Relaxed point defects in F2LiAgBa2Se2 (P-4m2)

Each is one defect in a periodic cell, named by the atoms that it adds and removes. Nearby atoms may have rearranged, and its site needn't be the most stable one. Unless it was free, the lattice is the bulk crystal's, which may come from another functional.

O in place of one F atom (Ag6Ba12F11Li6OSe12, charge -1), loosely relaxed in r2SCAN:
48
Lattice="-4.3385 8.6771 0 -4.3385 0 -9.4063 -8.6771 -8.6771 0" pbc="T T T"
F -15.196 -2.161 -9.375
F -10.828 -2.182 -9.372
F -8.673 -0.004 -9.405
O -15.18 2.167 -9.401
F -8.685 4.337 -9.403
F -12.949 4.39 -9.401
F -10.846 6.504 -9.403
Ba -12.92 -6.504 -7.97
Ba -13.112 2.161 -7.959
Ba -13.01 -2.168 -7.861
Ba -8.67 -2.166 -7.863
Ba -8.672 2.161 -7.883
Ba -8.682 6.507 -7.871
Se -15.19 -0.027 -6.254
Se -10.844 0.006 -6.28
Se -6.503 -0.009 -6.282
Se -10.844 4.337 -6.286
Se -6.511 4.335 -6.288
Se -10.841 -4.31 -6.241
Li -10.854 -6.509 -4.715
Ag -8.662 -4.325 -4.704
Li -6.513 -2.191 -4.681
Li -10.839 -2.141 -4.671
Ag -13.005 -0.004 -4.71
Ag -8.678 -0.022 -4.71
Ag -4.35 -0.007 -4.71
Li -10.858 2.167 -4.717
Li -6.494 2.164 -4.732
Ag -8.68 4.346 -4.712
Ag -4.355 4.343 -4.704
Li -6.513 6.498 -4.695
Se -8.711 -6.506 -3.146
Se -13.031 -2.166 -3.108
Se -8.67 -2.174 -3.103
Se -4.332 -2.173 -3.114
Se -8.64 2.163 -3.15
Se -4.341 2.164 -3.121
Ba -10.858 -4.305 -1.536
Ba -6.502 -0.032 -1.529
Ba -2.176 -0.004 -1.54
Ba -6.504 4.339 -1.544
Ba -6.504 -4.438 -1.446
Ba -10.845 0.098 -1.448
F -8.74 -4.277 -0.005
F -8.617 -0.06 0
F -0.064 -0.054 -0.003
F -6.491 2.16 -0.022
F -2.184 2.178 -0.029
